Relaxed structures from a DFT study of these cases:
- tetrakis(ethylmethylamido)hafnium adsorbed on a full inhibitor layer of trimethoxy(propyl)silane (bound by Si(nPr)(OMe)3 + H* → SiC5H13O2* + CH4O; 2.8 per nm²) on amorphous SiO2 with 4.1 OH per nm²
- the reaction O-[C5H13O2Si]* + Hf(NEtMe)4 → O-Hf(NEtMe)3* + [C5H13O2Si]NEtMe (Hf(NEtMe)4 = tetrakis(ethylmethylamido)hafnium) at a full inhibitor layer of trimethoxy(propyl)silane (bound by Si(nPr)(OMe)3 + H* → SiC5H13O2* + CH4O; 2.8 per nm²) on amorphous SiO2 with 4.1 OH per nm²
- the reaction O-H* + Hf(NEtMe)4 → O-Hf(NEtMe)3* + HNEtMe (Hf(NEtMe)4 = tetrakis(ethylmethylamido)hafnium) at a full inhibitor layer of trimethoxy(propyl)silane (bound by Si(nPr)(OMe)3 + H* → SiC5H13O2* + CH4O; 2.8 per nm²) on amorphous SiO2 with 4.1 OH per nm²
- tetrakis(ethylmethylamido)hafnium adsorbed on a full inhibitor layer of trimethoxy(propyl)silane (bound by Si(nPr)(OMe)3 + H* → SiC5H13O2* + CH4O; 2.8 per nm²), less one molecule per cell, on amorphous SiO2 with 4.1 OH per nm²
- the reaction O-H* + Hf(NEtMe)4 → O-Hf(NEtMe)3* + HNEtMe (Hf(NEtMe)4 = tetrakis(ethylmethylamido)hafnium) at a full inhibitor layer of trimethoxy(propyl)silane (bound by Si(nPr)(OMe)3 + H* → SiC5H13O2* + CH4O; 2.8 per nm²), less one molecule per cell, on amorphous SiO2 with 4.1 OH per nm²
- the reaction O-[C5H13O2Si]* + Hf(NEtMe)4 → O-Hf(NEtMe)3* + [C5H13O2Si]NEtMe (Hf(NEtMe)4 = tetrakis(ethylmethylamido)hafnium) at a full inhibitor layer of trimethoxy(propyl)silane (bound by Si(nPr)(OMe)3 + H* → SiC5H13O2* + CH4O; 2.8 per nm²), less one molecule per cell, on amorphous SiO2 with 4.1 OH per nm²

They can include metastable forms and reference structures, such as a clean host or a free molecule. Learned potentials proposed many of the starting structures, and made any amorphous part.

A slab (C24H71HfN3O66Si32), relaxed in r2SCAN+rVV10 with the first 34 atoms held:
197
Lattice="12.0481 0 0 -0.1842 12.0409 0 0 0 35" pbc="T T F"
H 6.495 8.504 6
H 1.397 2.37 6.221
H 5.891 4.253 6.189
H 11.44 11.547 6.236
O 0.269 11.591 6.618
O 0.771 2.226 6.933
O 8.161 3.645 7.092
H 10.633 4.226 7.212
Si 6.606 3.958 7.436
Si 6.571 8.685 7.449
Si 0.771 0.764 7.654
O 7.192 10.182 7.743
H 2.94 4.14 7.884
Si 9.444 3.98 8.027
O 5.941 2.668 8.147
O 7.549 7.546 8.092
O 5.076 8.57 8.086
O 2.237 0.405 8.21
O 6.488 5.182 8.481
O 9.145 0.083 8.704
O 11.695 0.874 8.784
O 9.067 5.368 8.81
O 3.884 10.753 8.875
O 9.703 2.679 8.951
Si 7.654 6.183 8.968
Si 7.948 10.878 9.001
Si 3.326 0.06 9.346
Si 10.2 1.178 9.301
Si 4.285 9.267 9.312
O 8.806 9.659 9.647
O 2.968 8.441 9.835
O 6.863 11.426 10.101
O 5.329 9.28 10.562
O 2.308 11.819 10.685
Si 3.003 4.32 9.334
O 3.004 5.91 9.517
O 4.474 1.165 9.666
Si 5.361 2.523 9.669
O 4.364 3.743 9.987
O 1.77 3.648 10.146
O 7.325 6.463 10.529
Si 2.827 7.047 10.623
O 6.533 2.671 10.802
O 10.345 1.076 10.895
Si 9.211 9.475 11.208
O 1.391 6.816 11.357
O 10.709 10.007 11.393
O 11.732 3.254 11.574
O 4.101 7.081 11.641
Si 1.297 3.356 11.667
O 9.017 7.969 11.747
Si 7.133 11.485 11.716
O 9.077 3.169 11.833
Si 10.481 2.307 11.93
Si 4.969 8.437 11.935
O 7.978 0.876 11.953
Si 7.609 2.431 11.997
Si 7.666 7.094 11.979
Si 2.002 0.362 12.098
O 8.215 10.37 12.1
O 2.02 1.99 12.186
O 0.288 11.952 12.222
O 6.405 7.985 12.524
Si 11.514 10.637 12.637
O 1.663 4.598 12.668
Si 1.15 6.139 12.828
O 5.946 11.334 12.81
O 4.007 9.348 12.865
H 4.3 4.294 13.037
O 0.528 9.467 12.995
O 7.95 5.97 13.089
O 2.706 11.704 13.251
O 10.742 1.755 13.41
O 7.143 2.73 13.512
O 11.718 6.101 13.507
H 9.38 3.901 13.58
O 1.915 7.216 13.803
O 10.502 11.157 13.797
Si 3.343 10.379 13.931
C 4.482 4.728 14.023
H 5.488 5.15 14.024
H 3.774 5.545 14.169
Si 1.152 8.614 14.22
Si 10.295 0.575 14.43
O 9.431 4.284 14.465
Si 5.939 11.349 14.462
O 8.719 0.79 14.644
H 1.134 2.409 14.65
Si 8.59 5.66 14.552
Si 7.492 1.84 14.877
H 5.057 2.868 14.907
H 4.732 7.716 14.863
O 2.275 9.575 14.853
O 4.477 10.86 14.945
O 6.242 0.806 15.02
Si 11.257 6.716 14.974
O 9.648 6.833 14.956
H 3.366 3.198 15.075
C 4.352 3.676 15.116
O -0.12 8.204 15.12
O 6.993 10.303 15.093
H 11.775 3.251 15.348
H 9.609 9.374 15.31
C 0.773 2.983 15.508
H 1.353 3.898 15.592
O 7.434 5.569 15.702
O 11.013 0.741 15.841
C 4.933 7.696 15.936
H 7.081 6.459 15.978
O 7.645 2.767 16.138
O 6.328 7.921 16.178
O 11.841 5.916 16.253
H 4.686 6.708 16.322
C 9.582 9.687 16.35
H 4.323 8.453 16.43
H 9.573 10.775 16.398
N 4.587 4.197 16.464
H 2.868 5.441 16.532
Si 6.933 9.427 16.486
O 0.938 2.241 16.718
H 2.156 7.612 16.702
O 0.857 11.585 16.815
H 3.026 0.163 16.865
H 10.467 9.314 16.858
Si 0.098 0.869 16.993
O 8.437 9.157 17.009
C 3.394 4.674 17.121
H 2.679 3.865 17.317
Hf 6.407 3.89 17.27
H 2.531 10.504 17.263
C 2.161 11.522 17.38
H 1.135 8.807 17.456
H 4.908 10.421 17.485
C 1.595 7.825 17.619
Si 0.211 6.585 17.716
H 8.909 5.477 17.822
C 5.95 10.286 17.794
H 3.93 2.028 17.906
H 6.355 11.302 17.885
H 3.643 5.124 18.085
H 11.367 3.954 18.174
O 10.85 7.261 18.182
H 9.327 11.936 18.274
H 2.153 11.774 18.447
H 8.238 6.968 18.46
H 3.389 8.594 18.523
N 5.839 2.444 18.594
C 8.297 5.885 18.631
H 4.723 0.666 18.681
C 11.363 0.922 18.671
C 4.573 1.755 18.746
N 6.991 5.264 18.66
O 0.712 5.406 18.712
H 10.634 10.869 18.726
H 10.859 1.886 18.794
C 2.586 7.897 18.789
H 3.062 6.924 18.927
C 11.965 4.272 19.032
H 5.609 8.554 19.029
C 10.179 11.836 18.954
H 7.201 0.873 19.05
C 6.016 9.563 19.145
H 9.657 8.541 19.217
H 7.804 2.508 19.334
H 0.587 3.458 19.305
C 10.634 8.068 19.325
H 0.114 0.908 19.425
C 6.907 1.878 19.391
H 11.395 8.847 19.416
H 7.064 9.429 19.435
H 5.151 5.407 19.634
H 8.863 5.723 19.56
C 6.203 5.655 19.816
H 11.3 4.497 19.872
H 6.244 6.749 19.931
C 3.845 2.083 20.05
H 1.519 9.332 20.021
H 4.216 10.438 19.983
H 2.901 1.533 20.119
H 3.622 3.151 20.099
C 1.978 8.343 20.111
H 10.64 7.464 20.238
C 5.265 10.29 20.253
H 5.697 11.275 20.44
C 9.678 11.838 20.392
H 6.657 1.796 20.46
H 1.214 7.642 20.452
H 9.383 0.748 20.638
H 8.947 11.043 20.56
H 4.442 1.82 20.926
H 2.743 8.404 20.887
H 6.472 3.924 21.083
C 6.626 5.001 21.13
H 10.503 11.691 21.094
H 5.294 9.725 21.188
H 7.678 5.19 21.352
H 6.035 5.396 21.961

A molecule (C8H21NO2Si), relaxed in r2SCAN+rVV10:
33
C8H21NO2Si
Si 0.169 -0.235 -0.821
C 0.707 -1.671 2.319
C 0.334 -2.422 1.047
C 0.954 -1.81 -0.217
H 0.273 -2.144 3.202
H 1.792 -1.65 2.452
H 0.357 -0.638 2.283
H 0.654 -3.464 1.141
H -0.757 -2.447 0.949
H 2.031 -1.666 -0.075
H 0.873 -2.513 -1.055
C -1.972 -1.377 -1.933
O -1.453 -0.413 -1.032
H -3.027 -1.157 -2.099
H -1.888 -2.387 -1.519
H -1.45 -1.351 -2.895
C 0.636 1.168 -3.042
O 0.903 0.005 -2.277
H 0.795 2.077 -2.452
H 1.314 1.18 -3.896
H -0.395 1.173 -3.412
C -1.314 1.881 1.961
C -0.799 2.024 0.533
N 0.292 1.116 0.211
C 1.58 1.495 0.756
H -1.729 0.884 2.115
H -0.52 2.039 2.694
H -2.099 2.614 2.161
H -0.459 3.056 0.364
H -1.619 1.839 -0.163
H 2.356 0.808 0.416
H 1.867 2.505 0.431
H 1.593 1.481 1.853

A slab (C32H92HfN4O68Si33), relaxed in r2SCAN+rVV10 with the first 34 atoms held:
230
Lattice="12.0481 0 0 -0.1842 12.0409 0 0 0 35" pbc="T T F"
H 6.495 8.504 6
H 1.397 2.37 6.221
H 5.891 4.253 6.189
H 11.44 11.547 6.236
O 0.269 11.591 6.618
O 0.771 2.226 6.933
O 8.161 3.645 7.092
H 10.633 4.226 7.212
Si 6.606 3.958 7.436
Si 6.571 8.685 7.449
Si 0.771 0.764 7.654
O 7.192 10.182 7.743
H 2.94 4.14 7.884
Si 9.444 3.98 8.027
O 5.941 2.668 8.147
O 7.549 7.546 8.092
O 5.076 8.57 8.086
O 2.237 0.405 8.21
O 6.488 5.182 8.481
O 9.145 0.083 8.704
O 11.695 0.874 8.784
O 9.067 5.368 8.81
O 3.884 10.753 8.875
O 9.703 2.679 8.951
Si 7.654 6.183 8.968
Si 7.948 10.878 9.001
Si 3.326 0.06 9.346
Si 10.2 1.178 9.301
Si 4.285 9.267 9.312
O 8.806 9.659 9.647
O 2.968 8.441 9.835
O 6.863 11.426 10.101
O 5.329 9.28 10.562
O 2.308 11.819 10.685
Si 3.004 4.315 9.331
O 2.982 5.906 9.504
O 4.47 1.168 9.665
Si 5.36 2.524 9.667
O 4.369 3.751 9.986
O 1.779 3.625 10.14
O 7.316 6.476 10.517
Si 2.824 7.04 10.615
O 6.536 2.659 10.793
O 10.342 1.083 10.901
Si 9.207 9.493 11.214
O 1.389 6.812 11.357
O 10.68 10.068 11.453
O 11.75 3.255 11.581
O 4.115 7.051 11.616
Si 1.318 3.34 11.665
O 9.026 7.98 11.736
Si 7.12 11.491 11.714
O 9.071 3.185 11.778
Si 10.471 2.336 11.916
Si 4.979 8.41 11.92
O 7.939 0.885 12.021
Si 7.611 2.458 11.995
Si 7.684 7.09 11.962
Si 2.001 0.34 12.11
O 8.192 10.371 12.102
O 2.03 1.969 12.185
O 0.287 11.949 12.3
O 6.413 7.962 12.523
O 1.713 4.591 12.653
Si 11.432 10.694 12.739
Si 1.162 6.121 12.825
O 3.994 9.296 12.846
O 5.913 11.282 12.774
O 8.005 5.935 13.021
O 0.365 9.474 13.164
O 2.719 11.66 13.242
O 10.679 1.838 13.426
O 7.161 2.852 13.489
H 4.498 3.69 13.547
O 11.74 6.045 13.532
H 9.422 3.832 13.745
O 1.906 7.212 13.792
O 10.389 11.283 13.846
Si 3.345 10.326 13.913
H 5.532 5.015 14.106
Si 1.119 8.578 14.276
C 4.792 4.276 14.424
Si 5.914 11.379 14.416
Si 10.198 0.712 14.494
Si 8.567 5.689 14.527
H 0.483 2.783 14.611
O 9.397 4.299 14.586
O 8.651 1.017 14.784
H 2.251 2.601 14.81
H 3.903 4.807 14.779
H 4.598 7.526 14.821
O 2.291 9.517 14.844
O 6.135 0.861 14.869
Si 7.305 1.989 14.893
O 9.643 6.872 14.894
O 4.497 10.791 14.921
Si 11.235 6.64 14.991
O 7.018 10.46 15.156
C 1.327 2.94 15.287
O -0.063 8.075 15.255
O 5.312 3.392 15.384
H 9.549 9.568 15.396
H 1.402 4.009 15.49
O 7.382 5.682 15.615
H 6.995 6.571 15.799
O 11.007 0.87 15.875
C 4.863 7.663 15.87
O 6.248 8.018 15.973
O 7.408 2.776 16.281
O 11.634 5.748 16.278
H 4.222 8.436 16.296
O 0.988 11.614 16.314
H 4.731 6.725 16.406
O 1.135 2.271 16.523
Si 6.835 9.476 16.456
C 9.495 9.763 16.464
H 3.033 11.962 16.497
H 3.188 5.473 16.596
H 9.505 10.843 16.634
H 3.335 3.717 16.707
Si 0.314 0.897 16.771
H 2.038 7.199 16.846
Si 6.014 3.562 16.947
H 10.367 9.323 16.944
O 8.324 9.181 17.036
H 2.455 10.37 17.032
C 2.224 11.434 17.006
H 5.297 1.267 17.113
C 3.575 4.652 17.209
H 8.996 3.466 17.37
O 4.96 4.812 17.434
H 9.097 5.217 17.509
H 4.699 10.171 17.46
H 0.999 8.371 17.595
Si 0.108 6.094 17.799
C 1.454 7.385 17.753
C 5.732 10.104 17.816
H 7.836 0.238 17.927
C 5.353 2.042 17.886
H 8.961 1.574 18.026
H 3.194 1.982 17.998
C 8.778 4.306 18.018
H 7.395 6.452 17.955
H 2.168 11.804 18.032
H 6.007 11.124 18.097
H 3.043 4.667 18.158
N 7.319 4.378 18.329
O 0.592 4.646 18.359
H 6.144 1.644 18.543
C 8.551 0.739 18.595
C 0.062 0.818 18.609
C 4.044 2.052 18.681
H 3.245 8.087 18.705
H 5.566 8.148 18.713
H 9.566 8.091 18.702
H 0.417 10.76 18.744
H 9.369 0.04 18.787
C 7.049 5.79 18.755
H 5.975 5.915 18.831
O 10.944 6.557 18.792
H 11.269 1.453 18.901
H 9.394 4.252 18.93
H 11.255 8.619 18.89
H 0.948 1.315 19.024
C 2.397 7.447 18.962
C 5.816 9.167 19.03
H 10.789 11.07 19.059
H 3.916 3.002 19.197
H 2.828 6.462 19.159
C 10.524 7.858 19.171
C 11.793 11.467 19.24
H 3.937 11.996 19.238
H 6.857 9.121 19.369
C 3.981 0.93 19.708
C 0.935 4.381 19.703
N 7.935 1.181 19.834
H 0.635 3.361 19.946
H 2.016 4.465 19.85
H 3.883 9.688 19.876
Hf 7.355 3.093 20.139
H 4.764 4.666 20.141
H 8.784 6.038 20.073
C 7.707 6.2 20.065
H 1.362 8.995 20.074
H 3.025 0.915 20.24
H 7.524 7.263 20.236
C 1.736 7.979 20.227
C 4.917 9.555 20.199
H 7.046 11.286 20.15
H 10.406 7.886 20.258
H 10.296 2.661 20.385
H 0.433 5.066 20.394
H 4.772 1.046 20.453
H 0.887 7.36 20.529
C 7.628 0.082 20.735
H 5.229 10.492 20.657
C 0.041 11.477 20.736
H 7.278 5.673 20.922
H 9.426 11.265 20.919
H 1.097 11.697 20.914
H 4.928 8.78 20.971
H 2.439 8.011 21.06
H 11.685 0.201 21.246
H 3.735 3.703 21.19
C 4.682 4.267 21.16
H 11.867 10.515 21.205
H 6.819 0.381 21.412
C 10.156 3.141 21.356
N 5.788 3.348 21.39
H 10.83 4.008 21.398
N 8.779 3.548 21.541
C 8.627 11.635 21.561
H 3.743 6.075 21.854
H 10.5 2.421 22.114
C 4.581 5.434 22.139
H 5.488 6.042 22.133
H 9.213 0.404 22.173
H 8.324 10.818 22.221
H 9.216 5.316 22.598
H 4.774 2.028 22.697
C 5.687 2.64 22.651
C 8.627 4.388 22.718
H 6.545 1.978 22.785
H 7.581 4.693 22.794
H 4.402 5.098 23.161
H 5.678 3.32 23.512
C 9.036 3.718 24.028
H 10.106 3.511 24.068
H 8.504 2.773 24.159
H 8.796 4.367 24.873

A slab (C27H80HfN4O66Si32), relaxed in r2SCAN+rVV10 with the first 34 atoms held:
210
Lattice="12.0481 0 0 -0.1842 12.0409 0 0 0 35" pbc="T T F"
H 6.495 8.504 6
H 1.397 2.37 6.221
H 5.891 4.253 6.189
H 11.44 11.547 6.236
O 0.269 11.591 6.618
O 0.771 2.226 6.933
O 8.161 3.645 7.092
H 10.633 4.226 7.212
Si 6.606 3.958 7.436
Si 6.571 8.685 7.449
Si 0.771 0.764 7.654
O 7.192 10.182 7.743
H 2.94 4.14 7.884
Si 9.444 3.98 8.027
O 5.941 2.668 8.147
O 7.549 7.546 8.092
O 5.076 8.57 8.086
O 2.237 0.405 8.21
O 6.488 5.182 8.481
O 9.145 0.083 8.704
O 11.695 0.874 8.784
O 9.067 5.368 8.81
O 3.884 10.753 8.875
O 9.703 2.679 8.951
Si 7.654 6.183 8.968
Si 7.948 10.878 9.001
Si 3.326 0.06 9.346
Si 10.2 1.178 9.301
Si 4.285 9.267 9.312
O 8.806 9.659 9.647
O 2.968 8.441 9.835
O 6.863 11.426 10.101
O 5.329 9.28 10.562
O 2.308 11.819 10.685
Si 3.009 4.305 9.33
O 3.005 5.898 9.49
O 4.473 1.164 9.665
Si 5.363 2.519 9.665
O 4.373 3.744 9.989
O 1.787 3.606 10.138
O 7.306 6.465 10.519
Si 2.841 7.032 10.599
O 6.544 2.65 10.786
O 10.337 1.085 10.901
Si 9.203 9.473 11.215
O 1.406 6.794 11.327
O 10.687 10.006 11.476
O 11.743 3.263 11.576
O 4.121 7.054 11.609
Si 1.315 3.326 11.663
O 9.009 7.962 11.732
Si 7.117 11.479 11.714
O 9.064 3.168 11.828
Si 10.478 2.327 11.928
Si 4.97 8.418 11.924
O 7.933 0.873 12.034
Si 7.594 2.443 12.004
Si 7.662 7.085 11.967
Si 1.981 0.31 12.113
O 8.196 10.365 12.099
O 1.987 1.94 12.197
O 0.284 11.87 12.295
O 6.406 7.98 12.522
O 1.747 4.571 12.639
Si 1.201 6.106 12.795
Si 11.432 10.627 12.769
O 5.903 11.272 12.767
O 3.991 9.296 12.866
O 7.95 5.949 13.053
O 0.328 9.405 13.256
O 2.693 11.637 13.253
O 10.731 1.803 13.419
O 7.094 2.819 13.493
O 11.769 6.041 13.456
H 9.326 3.91 13.615
O 1.958 7.188 13.761
Si 3.329 10.316 13.939
O 10.392 11.247 13.86
Si 1.15 8.509 14.328
Si 5.904 11.361 14.409
Si 10.248 0.686 14.489
O 9.295 4.254 14.517
Si 8.564 5.703 14.544
O 8.694 1.001 14.769
H 0.421 2.928 14.803
O 9.71 6.833 14.842
H 5.154 7.769 14.781
O 6.147 0.852 14.863
Si 7.36 1.934 14.867
H 2.026 2.148 14.929
H 4.258 3.167 14.945
H 3.862 4.881 14.864
O 2.295 9.495 14.885
O 4.473 10.827 14.935
Si 11.287 6.535 14.959
H 5.54 4.388 15.09
O 7.014 10.43 15.115
O 0.045 7.916 15.341
C 1.318 2.826 15.417
C 4.511 4.149 15.353
H 9.483 9.337 15.416
H 1.78 3.808 15.51
O 7.459 5.769 15.705
O 11.031 0.86 15.87
C 5.154 7.809 15.871
H 7.241 6.667 16.038
O 11.671 5.453 16.091
O 7.328 2.771 16.219
H 4.415 8.537 16.21
H 4.886 6.827 16.255
O 6.465 8.129 16.351
H 4.666 1.329 16.52
C 9.672 9.578 16.462
H 10.173 10.543 16.518
O 0.955 11.688 16.54
Si 6.972 9.683 16.585
O 0.985 2.363 16.725
H 6.475 2.937 16.726
Si 0.211 0.94 16.932
C 4.309 4.195 16.864
H 10.306 8.809 16.893
H 2.966 11.429 16.924
H 9.853 2.962 17.031
H 2.336 6.727 16.998
H 3.233 4.146 17.087
H 9.148 4.574 17.198
H 4.664 5.157 17.247
O 8.455 9.637 17.214
C 4.357 1.829 17.442
H 3.264 1.913 17.442
C 1.998 11.212 17.378
H 1.9 10.13 17.489
H 4.808 10.354 17.494
N 4.99 3.141 17.622
C 9.652 3.769 17.735
Si 11.589 5.535 17.732
H 6.008 11.589 17.747
C 5.848 10.507 17.799
H 1.314 7.827 17.89
O 10.647 6.861 17.963
C 1.977 6.962 18.008
H 6.949 5.028 18.214
H 4.632 1.155 18.27
O 10.877 4.21 18.34
H 7.467 1.077 18.429
H 1.971 11.67 18.374
H 8.983 3.419 18.519
H 1.768 4.848 18.491
C 1.18 5.769 18.549
H 6.365 6.66 18.506
H 3.72 8.176 18.497
H 9.914 11.467 18.632
C 11.723 0.856 18.696
H 11.488 10.731 18.781
H 11.071 1.711 18.903
C 3.151 7.335 18.903
C 6.792 5.778 19.005
H 3.837 6.492 19.033
H 9.574 8.146 19.128
C 10.884 11.579 19.125
H 8.974 1.421 19.246
C 10.394 7.434 19.235
C 6.041 10.017 19.239
H 0.567 1.037 19.308
H 2.719 3.012 19.309
H 5.876 8.935 19.28
C 7.91 1.226 19.417
H 7.791 6.053 19.375
H 7.081 10.171 19.542
Hf 5.563 3.331 19.614
H 0.976 5.918 19.618
H 11.277 7.966 19.606
H 2.801 7.624 19.898
H 4.057 10.552 19.936
H 7.838 0.284 19.979
H 10.111 6.671 19.969
N 7.249 2.311 20.109
N 5.927 5.275 20.062
H 2.446 1.502 20.162
C 5.103 10.715 20.217
H 5.278 11.795 20.227
C 2.74 2.557 20.309
C 10.704 11.487 20.635
H 9.938 2.829 20.722
H 0.722 3.243 20.659
H 5.406 7.183 20.746
N 4.101 2.604 20.822
H 9.042 4.345 20.779
H 10.209 10.557 20.925
H 10.285 0.277 21.009
C 5.78 6.223 21.14
H 11.67 11.528 21.145
C 1.687 3.244 21.173
H 5.236 10.346 21.237
C 9.189 3.389 21.286
C 7.865 2.637 21.39
H 1.969 4.281 21.367
H 6.771 6.447 21.575
H 3.846 5.554 21.821
H 3.82 0.908 22.048
H 8.006 1.712 21.974
H 7.167 3.256 21.97
C 4.25 1.921 22.089
H 1.559 2.739 22.131
C 4.843 5.734 22.227
H 5.307 1.816 22.343
H 9.598 3.583 22.281
H 5.195 4.795 22.661
H 3.761 2.453 22.915
H 4.766 6.472 23.027

A slab (C27H80HfN4O66Si32), relaxed in r2SCAN+rVV10 with the first 34 atoms held:
210
Lattice="12.0481 0 0 -0.1842 12.0409 0 0 0 35" pbc="T T F"
H 6.495 8.504 6
H 1.397 2.37 6.221
H 5.891 4.253 6.189
H 11.44 11.547 6.236
O 0.269 11.591 6.618
O 0.771 2.226 6.933
O 8.161 3.645 7.092
H 10.633 4.226 7.212
Si 6.606 3.958 7.436
Si 6.571 8.685 7.449
Si 0.771 0.764 7.654
O 7.192 10.182 7.743
H 2.94 4.14 7.884
Si 9.444 3.98 8.027
O 5.941 2.668 8.147
O 7.549 7.546 8.092
O 5.076 8.57 8.086
O 2.237 0.405 8.21
O 6.488 5.182 8.481
O 9.145 0.083 8.704
O 11.695 0.874 8.784
O 9.067 5.368 8.81
O 3.884 10.753 8.875
O 9.703 2.679 8.951
Si 7.654 6.183 8.968
Si 7.948 10.878 9.001
Si 3.326 0.06 9.346
Si 10.2 1.178 9.301
Si 4.285 9.267 9.312
O 8.806 9.659 9.647
O 2.968 8.441 9.835
O 6.863 11.426 10.101
O 5.329 9.28 10.562
O 2.308 11.819 10.685
Si 3.015 4.305 9.329
O 3.022 5.898 9.484
O 4.473 1.162 9.663
Si 5.361 2.515 9.659
O 4.378 3.742 9.991
O 1.793 3.608 10.136
O 7.316 6.463 10.521
Si 2.845 7.03 10.593
O 6.558 2.64 10.757
O 10.349 1.087 10.9
Si 9.205 9.485 11.216
O 1.404 6.785 11.306
O 10.677 10.044 11.494
O 11.748 3.27 11.563
O 4.123 7.054 11.608
Si 1.32 3.326 11.66
O 9.029 7.969 11.723
Si 7.113 11.479 11.722
O 9.065 3.166 11.828
Si 10.488 2.331 11.921
Si 4.98 8.413 11.924
O 7.958 0.866 12.014
Si 7.597 2.429 11.978
Si 7.682 7.095 11.96
Si 1.994 0.306 12.121
O 8.175 10.348 12.101
O 1.987 1.937 12.195
O 0.304 11.857 12.339
O 6.417 7.97 12.518
O 1.75 4.572 12.635
Si 1.202 6.108 12.78
Si 11.411 10.642 12.806
O 5.92 11.312 12.81
O 4.018 9.295 12.874
O 8.005 5.969 13.047
O 2.728 11.638 13.247
O 0.254 9.39 13.317
O 10.743 1.822 13.415
O 7.033 2.8 13.445
O 11.771 6.047 13.446
H 9.347 3.857 13.554
O 1.961 7.203 13.728
Si 3.348 10.314 13.944
O 10.366 11.285 13.88
Si 1.144 8.5 14.337
Si 10.231 0.732 14.5
O 9.343 4.205 14.456
Si 8.629 5.657 14.511
Si 5.92 11.354 14.461
H 4.849 7.326 14.697
O 8.675 1.064 14.769
Si 7.317 1.966 14.842
H 1 2.549 14.751
O 9.75 6.765 14.924
O 2.288 9.502 14.866
O 6.167 0.833 14.967
Si 11.34 6.478 14.984
O 4.484 10.803 14.959
O 7.025 10.388 15.135
H 2.451 1.585 15.158
O 0.1 7.851 15.383
H 9.689 9.318 15.4
C 1.772 2.37 15.505
H 2.343 3.291 15.641
O 7.487 5.58 15.649
C 4.992 7.545 15.755
O 11.001 0.94 15.879
H 7.106 6.453 15.916
H 7.236 3.883 16.023
O 11.751 5.338 16.044
O 6.356 7.909 15.99
O 7.178 2.914 16.121
H 4.307 8.338 16.055
H 4.773 6.647 16.333
Si 6.923 9.394 16.449
C 9.639 9.537 16.465
H 9.763 10.612 16.614
O 0.619 11.372 16.629
H 2.533 6.003 16.717
O 1.184 2.025 16.752
H 9.778 3.063 16.944
Si 0.147 0.788 16.977
H 10.439 9.002 16.973
O 8.402 9.1 17.022
H 9.042 4.604 17.432
H 0.784 9.48 17.385
H 4.808 10.118 17.449
H 2.288 10.426 17.398
H 4.876 2.528 17.617
C 1.208 10.471 17.554
Si 11.825 5.326 17.691
C 9.628 3.749 17.779
C 2.606 5.871 17.804
C 5.852 10.1 17.781
H 2.979 0.965 17.877
H 6.134 11.153 17.905
H 1.658 3.917 17.974
H 3.572 5.389 17.989
O 11.243 6.815 18.062
H 6.808 6.454 18.15
H 3.414 7.864 18.178
H 7.044 1.879 18.349
O 10.885 4.157 18.315
C 1.482 4.951 18.29
H 1.653 7.757 18.271
H 9.521 0.369 18.355
H 6.621 4.711 18.401
H 4.458 0.198 18.453
C 2.582 7.23 18.491
C 3.752 1.005 18.644
C 4.444 2.364 18.618
H 9.067 3.246 18.569
H 1.016 10.763 18.591
C 11.578 0.924 18.711
H 3.697 3.15 18.768
H 11.382 1.986 18.891
C 6.633 5.683 18.901
H 10.339 11.071 18.871
C 10.331 0.095 19.041
H 5.754 8.302 18.985
C 5.964 9.367 19.126
H 5.637 5.858 19.327
H 0.347 0.663 19.396
C 6.66 1.712 19.365
H 1.471 4.925 19.387
C 10.999 7.293 19.377
H 10.104 7.918 19.353
H 6.493 0.633 19.497
H 8.694 5.579 19.484
H 6.998 9.423 19.482
H 3.292 0.826 19.621
N 5.474 2.511 19.627
H 2.65 7.108 19.575
H 11.846 7.894 19.722
H 3.976 9.822 19.865
C 7.718 5.742 19.964
H 7.465 1.981 20.065
H 10.833 6.475 20.085
C 5.017 9.92 20.185
H 7.763 6.765 20.382
H 5.202 10.98 20.37
C 9.868 0.3 20.478
H 9.677 1.359 20.675
H 2.68 3.057 20.739
H 8.766 11.788 20.691
N 7.523 4.779 21.031
H 5.128 9.389 21.132
Hf 5.79 3.702 21.24
H 10.449 12.011 21.186
H 9.585 4.43 21.356
H 3.911 7.133 21.355
H 2.247 5.383 21.558
H 5.616 6.733 21.623
N 4.32 5.076 21.672
C 2.632 3.279 21.807
H 6.137 0.677 21.868
C 8.678 4.733 21.903
C 4.595 6.478 21.916
H 1.623 3.044 22.149
C 2.971 4.734 22.081
H 3.323 2.608 22.33
H 8.889 5.716 22.353
H 8.521 4.019 22.714
C 6.226 1.056 22.89
N 6.081 2.499 22.854
H 8.39 1.02 22.958
H 4.481 6.738 22.98
H 2.833 4.946 23.156
H 7.443 11.527 23.404
H 5.392 0.609 23.458
C 7.546 0.572 23.487
H 5.766 4.171 24.083
C 5.997 3.105 24.171
H 7.631 0.829 24.543
H 6.934 3.025 24.738
H 5.203 2.644 24.779
